Relaxed structures: Fm-3m Pt(100) on Pnma ThSe2(100)

10 cells of Pt(100) on 2 of ThSe2(100), with [021] along [010]; the film is strained by +3.2% and +0.7% in the plane and −3.3% along its normal. The learned potential PET-MAD placed the film on the substrate, for up to three pairs of terminations. DFT then relaxed up to 6 Å on each side of the interface, with the rest of the substrate held and the rest of the film rigid, and the same atoms of each slab alone.

The interface (60 Pt, 48 Se and 24 Th atoms), relaxed in r2SCAN+rVV10:
132
Lattice="8.8648 0 0 0 9.0853 0 0 0 48" pbc="T T F"
Se 3.328 1.845 7.37
Se 7.761 1.845 7.37
Se 1.108 4.713 7.99
Se 5.541 4.713 7.99
Th 1.111 1.556 9.108
Th 5.544 1.556 9.108
Th 3.324 5.599 9.52
Th 7.756 5.599 9.52
Se 3.331 8.451 9.716
Se 7.763 8.451 9.716
Se 3.325 3.057 10.959
Se 7.757 3.057 10.959
Se 1.108 6.163 11.549
Se 5.54 6.163 11.549
Se 1.108 0.638 12.108
Se 5.541 0.638 12.108
Th 1.108 3.442 13.082
Th 5.54 3.442 13.082
Th 3.324 7.984 13.054
Th 7.757 7.984 13.054
Se 3.324 5.181 13.903
Se 7.757 5.181 13.903
Se 3.324 1.492 14.752
Se 7.757 1.492 14.752
Se 1.108 7.593 15.189
Se 5.54 7.593 15.189
Se 1.108 3.904 16.039
Se 5.54 3.904 16.039
Th 1.108 1.101 16.887
Th 5.54 1.101 16.887
Th 3.324 5.644 16.86
Th 7.757 5.644 16.86
Se 3.324 8.447 17.708
Se 7.757 8.447 17.708
Se 3.324 3.05 18.557
Se 7.757 3.05 18.557
Se 1.108 6.035 18.995
Se 5.54 6.035 18.995
Se 1.108 0.639 19.844
Se 5.54 0.639 19.844
Th 1.108 3.442 20.692
Th 5.54 3.442 20.692
Th 3.324 7.984 20.665
Th 7.757 7.984 20.665
Se 3.324 5.181 21.513
Se 7.757 5.181 21.513
Se 3.324 1.492 22.363
Se 7.757 1.492 22.363
Se 1.108 7.593 22.8
Se 5.54 7.593 22.8
Se 1.108 3.904 23.649
Se 5.54 3.904 23.649
Th 1.066 1.096 24.401
Th 3.324 5.644 24.47
Th 7.757 5.644 24.47
Th 5.592 1.145 24.597
Se 3.344 8.492 25.157
Se 7.737 8.411 25.431
Se 3.341 3.022 26.185
Se 7.727 3.067 26.206
Se 5.405 5.999 26.593
Se 1.179 6.014 26.654
Se 1.114 0.693 27.286
Se 5.561 0.626 27.627
Th 3.291 7.829 27.93
Th 1.118 3.385 28.444
Th 5.49 3.415 28.372
Th 8.038 8.145 28.639
Se 7.759 5.147 29.046
Se 3.305 5.201 29.208
Se 2.417 0.629 29.927
Se 5.495 7.52 29.958
Pt 0.22 1.046 30.81
Pt 1.085 7.497 30.862
Pt 8.277 3.633 30.974
Pt 3.072 2.528 31.059
Pt 5.687 2.843 31.065
Pt 1.798 4.906 31.084
Pt 6.545 0.287 31.175
Pt 4.851 5.467 31.193
Pt 7.482 6.55 31.22
Pt 3.694 8.305 31.374
Pt 7.441 1.969 33.02
Pt 1.163 2.926 33.037
Pt 2.017 0.236 33.131
Pt 4.672 1.163 33.095
Pt 3.853 3.894 33.123
Pt 6.536 4.676 33.143
Pt 0.257 5.625 33.106
Pt 8.306 8.369 33.112
Pt 2.872 6.509 33.168
Pt 5.595 7.443 33.179
Pt 6.496 0.201 34.999
Pt 0.28 1.112 35.009
Pt 2.928 2.042 35.018
Pt 5.612 2.892 35.017
Pt 8.264 3.795 35.013
Pt 2.033 4.724 35.029
Pt 4.707 5.643 35.049
Pt 7.373 6.537 35.027
Pt 1.157 7.467 35.045
Pt 3.824 8.396 35.02
Pt 2.051 0.196 36.894
Pt 4.711 1.104 36.894
Pt 7.37 2.013 36.894
Pt 1.165 2.921 36.894
Pt 3.825 3.83 36.894
Pt 6.484 4.739 36.894
Pt 0.279 5.647 36.894
Pt 2.938 6.556 36.894
Pt 5.597 7.464 36.894
Pt 8.257 8.373 36.894
Pt 6.485 0.195 38.79
Pt 0.28 1.104 38.79
Pt 2.939 2.012 38.79
Pt 5.599 2.921 38.79
Pt 8.258 3.829 38.79
Pt 2.053 4.738 38.79
Pt 4.712 5.646 38.79
Pt 7.372 6.555 38.79
Pt 1.166 7.464 38.79
Pt 3.826 8.372 38.79
Pt 2.053 0.197 40.64
Pt 4.712 1.106 40.64
Pt 7.372 2.014 40.64
Pt 1.166 2.923 40.64
Pt 3.826 3.831 40.64
Pt 6.485 4.74 40.64
Pt 0.28 5.648 40.64
Pt 2.939 6.557 40.64
Pt 5.599 7.465 40.64
Pt 8.258 8.374 40.64

The slab of Pnma ThSe2(100) alone (48 Se and 24 Th atoms), relaxed in r2SCAN+rVV10:
72
Lattice="8.8648 0 0 0 9.0853 0 0 0 35.84" pbc="T T F"
Se 3.328 1.845 6.504
Se 7.761 1.845 6.504
Se 1.108 4.713 7.123
Se 5.541 4.713 7.123
Th 1.111 1.556 8.241
Th 5.544 1.556 8.241
Th 3.324 5.599 8.653
Th 7.756 5.599 8.653
Se 3.331 8.451 8.85
Se 7.763 8.451 8.85
Se 3.325 3.057 10.092
Se 7.757 3.057 10.092
Se 1.108 6.163 10.682
Se 5.54 6.163 10.682
Se 1.108 0.638 11.241
Se 5.541 0.638 11.241
Th 1.108 3.442 12.215
Th 5.54 3.442 12.215
Th 3.324 7.984 12.188
Th 7.757 7.984 12.188
Se 3.324 5.181 13.036
Se 7.757 5.181 13.036
Se 3.324 1.492 13.885
Se 7.757 1.492 13.885
Se 1.108 7.593 14.323
Se 5.54 7.593 14.323
Se 1.108 3.904 15.172
Se 5.54 3.904 15.172
Th 1.108 1.101 16.02
Th 5.54 1.101 16.02
Th 3.324 5.644 15.993
Th 7.757 5.644 15.993
Se 3.324 8.447 16.841
Se 7.757 8.447 16.841
Se 3.324 3.05 17.691
Se 7.757 3.05 17.691
Se 1.108 6.035 18.128
Se 5.54 6.035 18.128
Se 1.108 0.639 18.977
Se 5.54 0.639 18.977
Th 1.108 3.442 19.826
Th 5.54 3.442 19.826
Th 3.324 7.984 19.798
Th 7.757 7.984 19.798
Se 3.324 5.181 20.647
Se 7.757 5.181 20.647
Se 3.324 1.492 21.496
Se 7.757 1.492 21.496
Se 1.108 7.593 21.933
Se 5.54 7.593 21.933
Se 1.108 3.904 22.783
Se 5.54 3.904 22.783
Th 1.09 1.125 23.637
Th 3.324 5.644 23.604
Th 7.757 5.644 23.604
Th 5.574 1.094 23.677
Se 7.821 8.431 24.466
Se 3.272 8.489 24.64
Se 3.286 2.986 25.204
Se 7.849 2.973 25.208
Se 0.989 5.95 25.717
Se 5.565 6.017 25.712
Se 5.835 0.736 26.634
Th 7.627 7.477 27.316
Se 0.802 0.431 27.377
Th 1.219 3.43 27.369
Th 5.334 3.535 27.396
Th 3.583 8.33 27.641
Se 3.199 5.355 28.353
Se 7.757 4.655 28.606
Se 3.413 1.962 28.873
Se 5.752 7.761 29.343

The strained slab of Fm-3m Pt(100) alone (60 Pt atoms), relaxed in r2SCAN+rVV10:
60
Lattice="8.8648 0 0 0 9.0853 0 0 0 22.4" pbc="T T F"
Pt 6.459 0.187 6.543
Pt 0.253 1.095 6.543
Pt 2.913 2.004 6.543
Pt 5.573 2.913 6.543
Pt 8.233 3.82 6.543
Pt 2.027 4.727 6.543
Pt 4.687 5.634 6.543
Pt 7.347 6.544 6.543
Pt 1.141 7.454 6.543
Pt 3.8 8.364 6.543
Pt 2.026 0.185 8.392
Pt 4.686 1.094 8.392
Pt 7.345 2.003 8.393
Pt 1.14 2.911 8.393
Pt 3.799 3.819 8.393
Pt 6.459 4.728 8.393
Pt 0.254 5.637 8.392
Pt 2.913 6.545 8.391
Pt 5.572 7.453 8.391
Pt 8.232 8.362 8.391
Pt 6.458 0.184 10.269
Pt 0.253 1.093 10.269
Pt 2.912 2.001 10.269
Pt 5.572 2.91 10.269
Pt 8.232 3.819 10.269
Pt 2.026 4.728 10.269
Pt 4.686 5.636 10.269
Pt 7.345 6.545 10.269
Pt 1.14 7.453 10.269
Pt 3.799 8.361 10.269
Pt 2.026 0.185 12.147
Pt 4.686 1.093 12.147
Pt 7.345 2.002 12.147
Pt 1.139 2.91 12.147
Pt 3.799 3.819 12.147
Pt 6.458 4.727 12.147
Pt 0.253 5.636 12.147
Pt 2.912 6.544 12.147
Pt 5.572 7.453 12.147
Pt 8.231 8.361 12.147
Pt 6.46 0.184 14.044
Pt 0.254 1.093 14.044
Pt 2.914 2.001 14.044
Pt 5.573 2.91 14.044
Pt 8.233 3.818 14.044
Pt 2.027 4.727 14.044
Pt 4.687 5.635 14.044
Pt 7.346 6.544 14.044
Pt 1.141 7.452 14.044
Pt 3.8 8.361 14.044
Pt 2.027 0.186 15.893
Pt 4.687 1.094 15.893
Pt 7.346 2.003 15.893
Pt 1.141 2.911 15.893
Pt 3.8 3.82 15.893
Pt 6.46 4.728 15.893
Pt 0.254 5.637 15.893
Pt 2.914 6.545 15.893
Pt 5.573 7.454 15.893
Pt 8.232 8.363 15.893
